Relaxed structures from a DFT study of the reaction H* + H* → H2(g) (recombinative desorption) at neighbouring atoms of two dimers in one row (Ge-H and Ge-H) on H-covered Si(001)-2×1

They can include metastable forms and reference structures, such as a clean host or a free molecule. Learned potentials proposed many of the starting structures, and made any amorphous part.

A slab (Ge2H48Si110), relaxed in r2SCAN+rVV10 with the first 64 atoms held:
160
Lattice="15.3748 0 0 0 15.3748 0 0 0 22.5" pbc="T T F"
H 1.922 0.789 6
H 5.766 0.789 6
H 9.609 0.789 6
H 13.453 0.789 6
H 1.922 3.055 6
H 5.766 3.055 6
H 9.609 3.055 6
H 13.453 3.055 6
H 1.922 4.633 6
H 5.766 4.633 6
H 9.609 4.633 6
H 13.453 4.633 6
H 1.922 6.899 6
H 5.766 6.899 6
H 9.609 6.899 6
H 13.453 6.899 6
H 1.922 8.476 6
H 5.766 8.476 6
H 9.609 8.476 6
H 13.453 8.476 6
H 1.922 10.742 6
H 5.766 10.742 6
H 9.609 10.742 6
H 13.453 10.742 6
H 1.922 12.32 6
H 5.766 12.32 6
H 9.609 12.32 6
H 13.453 12.32 6
H 1.922 14.586 6
H 5.766 14.586 6
H 9.609 14.586 6
H 13.453 14.586 6
Si 1.922 1.922 6.968
Si 5.766 1.922 6.968
Si 9.609 1.922 6.968
Si 13.453 1.922 6.968
Si 1.922 5.766 6.968
Si 5.766 5.766 6.968
Si 9.609 5.766 6.968
Si 13.453 5.766 6.968
Si 1.922 9.609 6.968
Si 5.766 9.609 6.968
Si 9.609 9.609 6.968
Si 13.453 9.609 6.968
Si 1.922 13.453 6.968
Si 5.766 13.453 6.968
Si 9.609 13.453 6.968
Si 13.453 13.453 6.968
Si 0 1.922 8.327
Si 3.844 1.922 8.327
Si 7.687 1.922 8.327
Si 11.531 1.922 8.327
Si 0 5.766 8.327
Si 3.844 5.766 8.327
Si 7.687 5.766 8.327
Si 11.531 5.766 8.327
Si 0 9.609 8.327
Si 3.844 9.609 8.327
Si 7.687 9.609 8.327
Si 11.531 9.609 8.327
Si 0 13.453 8.327
Si 3.844 13.453 8.327
Si 7.687 13.453 8.327
Si 11.531 13.453 8.327
Si 3.876 0 9.683
Si 7.655 0 9.684
Si 11.565 0 9.683
Si 15.342 0 9.683
Si 3.876 3.843 9.683
Si 7.655 3.844 9.684
Si 11.565 3.843 9.683
Si 15.342 3.844 9.683
Si 3.876 7.687 9.684
Si 7.655 7.688 9.685
Si 11.562 7.687 9.685
Si 15.342 7.687 9.684
Si 3.877 11.531 9.684
Si 7.655 11.531 9.685
Si 11.562 11.531 9.685
Si 15.341 11.531 9.684
Si 1.922 0 10.958
Si 9.612 0 10.957
Si 1.922 3.844 10.958
Si 9.611 3.844 10.957
Si 1.922 7.687 10.958
Si 9.609 7.688 10.963
Si 1.921 11.531 10.958
Si 9.609 11.531 10.963
Si 5.764 0.001 11.124
Si 13.454 0.001 11.124
Si 5.764 3.842 11.123
Si 13.454 3.843 11.124
Si 5.766 7.686 11.126
Si 13.453 7.687 11.125
Si 5.766 11.532 11.126
Si 13.452 11.532 11.125
Si 1.922 1.922 12.274
Si 9.61 1.922 12.272
Si 1.921 5.765 12.273
Si 9.609 5.764 12.276
Si 1.92 9.609 12.273
Si 9.607 9.609 12.281
Si 1.921 13.453 12.274
Si 9.609 13.455 12.277
Si 5.764 1.922 12.526
Si 13.453 1.922 12.526
Si 5.763 5.762 12.526
Si 13.453 5.763 12.526
Si 5.761 9.609 12.527
Si 13.453 9.609 12.525
Si 5.762 13.456 12.526
Si 13.453 13.455 12.526
Si 0.109 1.922 13.767
Si 3.734 1.922 13.767
Si 7.796 1.922 13.763
Si 11.422 1.922 13.766
Si 7.793 5.738 13.762
Si 0.108 5.765 13.766
Si 3.733 5.765 13.768
Si 11.424 5.762 13.768
Si 0.108 9.609 13.766
Si 3.731 9.609 13.768
Si 7.789 9.609 13.763
Si 11.426 9.609 13.771
Si 0.108 13.453 13.767
Si 3.733 13.453 13.768
Si 7.793 13.48 13.762
Si 11.424 13.456 13.768
Si 0.717 0 14.987
Si 3.125 0.001 14.987
Si 8.404 0.012 14.988
Si 10.813 0.003 14.989
Si 0.717 3.844 14.986
Si 3.125 3.843 14.987
Si 8.405 3.832 14.988
Si 10.813 3.841 14.988
Si 0.716 7.687 14.986
Si 3.124 7.687 14.987
Ge 8.399 7.675 15.024
Si 10.845 7.684 14.995
Si 0.716 11.531 14.986
Si 3.124 11.531 14.987
Ge 8.399 11.543 15.024
Si 10.846 11.534 14.995
H 0.181 0 16.38
H 3.66 0.001 16.381
H 7.865 0.009 16.38
H 11.349 0.005 16.382
H 0.18 3.844 16.38
H 3.66 3.844 16.381
H 7.866 3.834 16.38
H 11.349 3.84 16.381
H 0.18 7.687 16.379
H 3.659 7.688 16.38
H 11.39 7.683 16.385
H 0.18 11.53 16.38
H 3.659 11.531 16.38
H 11.391 11.536 16.385
H 7.845 7.676 16.456
H 7.845 11.541 16.456

A slab (Ge2H46Si110), relaxed in r2SCAN+rVV10 with the first 64 atoms held:
158
Lattice="15.3748 0 0 0 15.3748 0 0 0 22.5" pbc="T T F"
H 1.922 0.789 6
H 5.766 0.789 6
H 9.609 0.789 6
H 13.453 0.789 6
H 1.922 3.055 6
H 5.766 3.055 6
H 9.609 3.055 6
H 13.453 3.055 6
H 1.922 4.633 6
H 5.766 4.633 6
H 9.609 4.633 6
H 13.453 4.633 6
H 1.922 6.899 6
H 5.766 6.899 6
H 9.609 6.899 6
H 13.453 6.899 6
H 1.922 8.476 6
H 5.766 8.476 6
H 9.609 8.476 6
H 13.453 8.476 6
H 1.922 10.742 6
H 5.766 10.742 6
H 9.609 10.742 6
H 13.453 10.742 6
H 1.922 12.32 6
H 5.766 12.32 6
H 9.609 12.32 6
H 13.453 12.32 6
H 1.922 14.586 6
H 5.766 14.586 6
H 9.609 14.586 6
H 13.453 14.586 6
Si 1.922 1.922 6.968
Si 5.766 1.922 6.968
Si 9.609 1.922 6.968
Si 13.453 1.922 6.968
Si 1.922 5.766 6.968
Si 5.766 5.766 6.968
Si 9.609 5.766 6.968
Si 13.453 5.766 6.968
Si 1.922 9.609 6.968
Si 5.766 9.609 6.968
Si 9.609 9.609 6.968
Si 13.453 9.609 6.968
Si 1.922 13.453 6.968
Si 5.766 13.453 6.968
Si 9.609 13.453 6.968
Si 13.453 13.453 6.968
Si 0 1.922 8.327
Si 3.844 1.922 8.327
Si 7.687 1.922 8.327
Si 11.531 1.922 8.327
Si 0 5.766 8.327
Si 3.844 5.766 8.327
Si 7.687 5.766 8.327
Si 11.531 5.766 8.327
Si 0 9.609 8.327
Si 3.844 9.609 8.327
Si 7.687 9.609 8.327
Si 11.531 9.609 8.327
Si 0 13.453 8.327
Si 3.844 13.453 8.327
Si 7.687 13.453 8.327
Si 11.531 13.453 8.327
Si 3.875 0.001 9.682
Si 7.656 0 9.684
Si 11.568 0 9.681
Si 15.344 0.001 9.682
Si 3.875 3.843 9.681
Si 7.656 3.844 9.684
Si 11.567 3.844 9.681
Si 15.344 3.843 9.682
Si 3.875 7.687 9.683
Si 7.657 7.689 9.688
Si 11.559 7.689 9.689
Si 15.341 7.687 9.683
Si 3.875 11.531 9.683
Si 7.657 11.53 9.688
Si 11.559 11.529 9.689
Si 15.341 11.532 9.683
Si 1.922 0 10.957
Si 9.613 0.001 10.954
Si 1.922 3.843 10.957
Si 9.613 3.843 10.954
Si 1.921 7.687 10.957
Si 9.605 7.694 10.975
Si 1.921 11.532 10.957
Si 9.605 11.526 10.975
Si 5.763 0.003 11.12
Si 13.457 0.002 11.121
Si 5.763 3.84 11.12
Si 13.456 3.841 11.121
Si 5.764 7.685 11.125
Si 13.454 7.686 11.124
Si 5.764 11.533 11.125
Si 13.454 11.533 11.124
Si 1.922 1.922 12.273
Si 9.612 1.922 12.269
Si 1.921 5.765 12.273
Si 9.615 5.765 12.277
Si 1.919 9.609 12.272
Si 9.615 9.61 12.317
Si 1.921 13.453 12.273
Si 9.614 13.453 12.277
Si 5.764 1.922 12.525
Si 13.455 1.922 12.525
Si 5.758 5.76 12.521
Si 13.457 5.76 12.522
Si 5.749 9.609 12.523
Si 13.46 9.609 12.522
Si 5.758 13.458 12.521
Si 13.457 13.458 12.522
Si 0.109 1.922 13.766
Si 3.735 1.922 13.767
Si 7.798 1.921 13.758
Si 11.423 1.922 13.763
Si 7.785 5.728 13.752
Si 0.109 5.764 13.766
Si 3.732 5.764 13.767
Si 11.432 5.759 13.765
Si 0.11 9.609 13.767
Si 3.726 9.609 13.768
Si 7.756 9.61 13.783
Si 11.45 9.61 13.786
Si 0.109 13.454 13.766
Si 3.732 13.454 13.767
Si 7.785 13.49 13.752
Si 11.432 13.46 13.765
Si 0.717 0.001 14.987
Si 3.125 0.001 14.987
Si 8.405 0.014 14.983
Si 10.813 0.003 14.986
Si 0.717 3.843 14.987
Si 3.125 3.843 14.987
Si 8.406 3.829 14.983
Si 10.814 3.84 14.986
Si 0.716 7.686 14.986
Si 3.125 7.686 14.987
Ge 8.409 7.666 14.998
Si 10.864 7.68 14.993
Si 0.716 11.532 14.986
Si 3.125 11.533 14.987
Si 10.864 11.539 14.993
Ge 8.409 11.553 14.999
H 0.181 0 16.38
H 3.661 0.001 16.381
H 7.865 0.01 16.375
H 11.348 0.006 16.38
H 0.181 3.843 16.38
H 3.662 3.844 16.381
H 7.865 3.833 16.374
H 11.349 3.838 16.38
H 0.181 7.686 16.379
H 3.66 7.687 16.38
H 11.397 7.666 16.386
H 0.18 11.531 16.379
H 3.66 11.532 16.38
H 11.398 11.553 16.386

A slab (Ge2H46Si110), relaxed in r2SCAN+rVV10 with the first 64 atoms held:
158
Lattice="15.3748 0 0 0 15.3748 0 0 0 22.5" pbc="T T F"
H 1.922 0.789 6
H 5.766 0.789 6
H 9.609 0.789 6
H 13.453 0.789 6
H 1.922 3.055 6
H 5.766 3.055 6
H 9.609 3.055 6
H 13.453 3.055 6
H 1.922 4.633 6
H 5.766 4.633 6
H 9.609 4.633 6
H 13.453 4.633 6
H 1.922 6.899 6
H 5.766 6.899 6
H 9.609 6.899 6
H 13.453 6.899 6
H 1.922 8.476 6
H 5.766 8.476 6
H 9.609 8.476 6
H 13.453 8.476 6
H 1.922 10.742 6
H 5.766 10.742 6
H 9.609 10.742 6
H 13.453 10.742 6
H 1.922 12.32 6
H 5.766 12.32 6
H 9.609 12.32 6
H 13.453 12.32 6
H 1.922 14.586 6
H 5.766 14.586 6
H 9.609 14.586 6
H 13.453 14.586 6
Si 1.922 1.922 6.968
Si 5.766 1.922 6.968
Si 9.609 1.922 6.968
Si 13.453 1.922 6.968
Si 1.922 5.766 6.968
Si 5.766 5.766 6.968
Si 9.609 5.766 6.968
Si 13.453 5.766 6.968
Si 1.922 9.609 6.968
Si 5.766 9.609 6.968
Si 9.609 9.609 6.968
Si 13.453 9.609 6.968
Si 1.922 13.453 6.968
Si 5.766 13.453 6.968
Si 9.609 13.453 6.968
Si 13.453 13.453 6.968
Si 0 1.922 8.327
Si 3.844 1.922 8.327
Si 7.687 1.922 8.327
Si 11.531 1.922 8.327
Si 0 5.766 8.327
Si 3.844 5.766 8.327
Si 7.687 5.766 8.327
Si 11.531 5.766 8.327
Si 0 9.609 8.327
Si 3.844 9.609 8.327
Si 7.687 9.609 8.327
Si 11.531 9.609 8.327
Si 0 13.453 8.327
Si 3.844 13.453 8.327
Si 7.687 13.453 8.327
Si 11.531 13.453 8.327
Si 3.88 0 9.686
Si 7.656 0 9.685
Si 11.566 0.001 9.682
Si 15.343 0 9.683
Si 3.87 3.842 9.676
Si 7.653 3.844 9.68
Si 11.571 3.844 9.679
Si 15.345 3.843 9.68
Si 3.879 7.69 9.684
Si 7.659 7.69 9.687
Si 11.568 7.689 9.684
Si 15.344 7.688 9.682
Si 3.871 11.534 9.681
Si 7.65 11.527 9.691
Si 11.548 11.522 9.701
Si 15.338 11.533 9.682
Si 9.613 3.824 10.946
Si 1.923 -0.001 10.956
Si 1.922 3.843 10.957
Si 1.924 7.691 10.958
Si 9.615 7.696 10.964
Si 1.918 11.536 10.956
Si 9.588 11.518 10.995
Si 9.613 15.358 10.955
Si 5.757 3.834 11.11
Si 13.46 3.838 11.12
Si 5.77 7.702 11.126
Si 13.457 7.694 11.125
Si 5.754 11.55 11.123
Si 13.452 11.539 11.126
Si 5.769 15.37 11.13
Si 13.455 15.372 11.123
Si 9.638 5.76 12.25
Si 1.923 1.921 12.272
Si 9.612 1.91 12.268
Si 1.924 5.767 12.269
Si 1.921 9.614 12.271
Si 9.619 9.578 12.349
Si 1.924 13.455 12.276
Si 9.596 13.45 12.292
Si 5.766 1.924 12.524
Si 13.455 1.919 12.524
Si 5.737 5.76 12.493
Si 13.473 5.762 12.511
Si 5.752 9.63 12.523
Si 13.463 9.62 12.525
Si 5.79 13.459 12.545
Si 13.442 13.458 12.533
Si 7.768 5.709 13.703
Si 0.111 1.921 13.765
Si 3.736 1.921 13.765
Si 7.799 1.924 13.761
Si 11.424 1.912 13.762
Si 0.116 5.766 13.766
Si 3.73 5.765 13.768
Si 11.451 5.755 13.752
Si 0.114 9.616 13.767
Si 3.728 9.622 13.767
Si 11.465 9.666 13.804
Si 7.728 9.831 13.83
Si 7.813 13.417 13.8
Si 11.413 13.439 13.774
Si 0.106 13.456 13.763
Si 3.743 13.455 13.762
Ge 8.49 7.764 14.622
Si 0.719 0 14.985
Si 3.128 -0.002 14.985
Si 0.719 3.843 14.985
Si 3.127 3.841 14.985
Si 8.425 3.842 14.978
Si 10.83 3.843 14.978
Si 0.722 7.692 14.982
Si 3.131 7.694 14.982
Si 10.908 7.7 14.952
Si 0.718 11.539 14.988
Si 3.126 11.542 14.99
Si 10.778 11.555 15.033
Si 8.392 15.373 14.975
Si 10.802 15.369 14.984
Ge 8.289 11.609 15.372
H 0.184 0.003 16.379
H 3.663 0.003 16.379
H 7.868 0.025 16.374
H 11.342 0.01 16.376
H 0.183 3.846 16.378
H 3.664 3.847 16.379
H 7.871 3.882 16.363
H 11.357 3.853 16.375
H 11.246 7.647 16.403
H 0.19 7.687 16.378
H 3.666 7.69 16.376
H 0.178 11.534 16.38
H 3.663 11.534 16.383
H 11.461 11.56 16.362

A slab (Ge2H46Si110), relaxed in r2SCAN+rVV10 with the first 64 atoms held:
158
Lattice="15.3748 0 0 0 15.3748 0 0 0 22.5" pbc="T T F"
H 1.922 0.789 6
H 5.766 0.789 6
H 9.609 0.789 6
H 13.453 0.789 6
H 1.922 3.055 6
H 5.766 3.055 6
H 9.609 3.055 6
H 13.453 3.055 6
H 1.922 4.633 6
H 5.766 4.633 6
H 9.609 4.633 6
H 13.453 4.633 6
H 1.922 6.899 6
H 5.766 6.899 6
H 9.609 6.899 6
H 13.453 6.899 6
H 1.922 8.476 6
H 5.766 8.476 6
H 9.609 8.476 6
H 13.453 8.476 6
H 1.922 10.742 6
H 5.766 10.742 6
H 9.609 10.742 6
H 13.453 10.742 6
H 1.922 12.32 6
H 5.766 12.32 6
H 9.609 12.32 6
H 13.453 12.32 6
H 1.922 14.586 6
H 5.766 14.586 6
H 9.609 14.586 6
H 13.453 14.586 6
Si 1.922 1.922 6.968
Si 5.766 1.922 6.968
Si 9.609 1.922 6.968
Si 13.453 1.922 6.968
Si 1.922 5.766 6.968
Si 5.766 5.766 6.968
Si 9.609 5.766 6.968
Si 13.453 5.766 6.968
Si 1.922 9.609 6.968
Si 5.766 9.609 6.968
Si 9.609 9.609 6.968
Si 13.453 9.609 6.968
Si 1.922 13.453 6.968
Si 5.766 13.453 6.968
Si 9.609 13.453 6.968
Si 13.453 13.453 6.968
Si 0 1.922 8.327
Si 3.844 1.922 8.327
Si 7.687 1.922 8.327
Si 11.531 1.922 8.327
Si 0 5.766 8.327
Si 3.844 5.766 8.327
Si 7.687 5.766 8.327
Si 11.531 5.766 8.327
Si 0 9.609 8.327
Si 3.844 9.609 8.327
Si 7.687 9.609 8.327
Si 11.531 9.609 8.327
Si 0 13.453 8.327
Si 3.844 13.453 8.327
Si 7.687 13.453 8.327
Si 11.531 13.453 8.327
Si 3.87 0.002 9.676
Si 7.653 0 9.68
Si 11.572 -0.001 9.679
Si 15.345 0.001 9.68
Si 3.88 3.843 9.685
Si 7.656 3.844 9.685
Si 11.566 3.843 9.682
Si 15.343 3.843 9.683
Si 3.871 7.685 9.681
Si 7.649 7.691 9.691
Si 11.549 7.696 9.701
Si 15.338 7.686 9.682
Si 3.879 11.529 9.684
Si 7.659 11.529 9.686
Si 11.57 11.529 9.683
Si 15.345 11.531 9.682
Si 9.613 0.02 10.946
Si 1.922 0.001 10.958
Si 1.924 3.844 10.957
Si 9.613 3.859 10.954
Si 1.918 7.682 10.956
Si 9.587 7.698 10.995
Si 1.924 11.528 10.958
Si 9.617 11.522 10.961
Si 5.757 0.011 11.11
Si 13.461 0.005 11.12
Si 5.768 3.847 11.129
Si 13.455 3.846 11.123
Si 5.754 7.668 11.123
Si 13.453 7.679 11.126
Si 5.77 11.517 11.125
Si 13.459 11.525 11.125
Si 9.641 13.458 12.247
Si 1.923 1.923 12.273
Si 9.612 1.934 12.269
Si 1.924 5.763 12.276
Si 9.597 5.766 12.291
Si 1.921 9.604 12.271
Si 9.623 9.641 12.345
Si 1.924 13.452 12.27
Si 5.766 1.92 12.524
Si 13.456 1.924 12.524
Si 5.789 5.758 12.544
Si 13.444 5.76 12.533
Si 5.752 9.589 12.523
Si 13.466 9.599 12.524
Si 5.737 13.458 12.493
Si 13.475 13.456 12.511
Si 7.77 13.511 13.7
Si 0.111 1.923 13.766
Si 3.736 1.923 13.766
Si 7.799 1.92 13.761
Si 11.425 1.932 13.762
Si 0.106 5.763 13.765
Si 3.743 5.763 13.763
Si 7.812 5.797 13.797
Si 11.414 5.778 13.773
Si 7.731 9.388 13.825
Si 0.115 9.602 13.768
Si 3.729 9.597 13.767
Si 11.467 9.553 13.802
Si 0.118 13.452 13.767
Si 3.731 13.454 13.768
Si 11.453 13.465 13.75
Ge 8.493 11.455 14.617
Si 10.911 11.519 14.95
Si 0.72 0.001 14.986
Si 3.128 0.003 14.986
Si 8.427 0.002 14.977
Si 10.831 0.002 14.978
Si 0.72 3.844 14.986
Si 3.128 3.845 14.986
Si 8.393 3.844 14.975
Si 10.803 3.849 14.984
Si 0.719 7.68 14.989
Si 3.127 7.677 14.99
Si 10.783 7.664 15.03
Si 0.723 11.527 14.983
Si 3.133 11.525 14.982
Ge 8.294 7.607 15.365
H 0.184 3.84 16.38
H 3.663 3.841 16.38
H 7.869 3.818 16.374
H 11.342 3.835 16.376
H 0.18 7.684 16.381
H 3.664 7.685 16.383
H 11.463 7.661 16.361
H 0.192 11.531 16.378
H 3.668 11.529 16.375
H 11.248 11.571 16.402
H 7.872 15.333 16.361
H 0.184 15.371 16.379
H 3.665 15.373 16.379
H 11.358 15.365 16.374
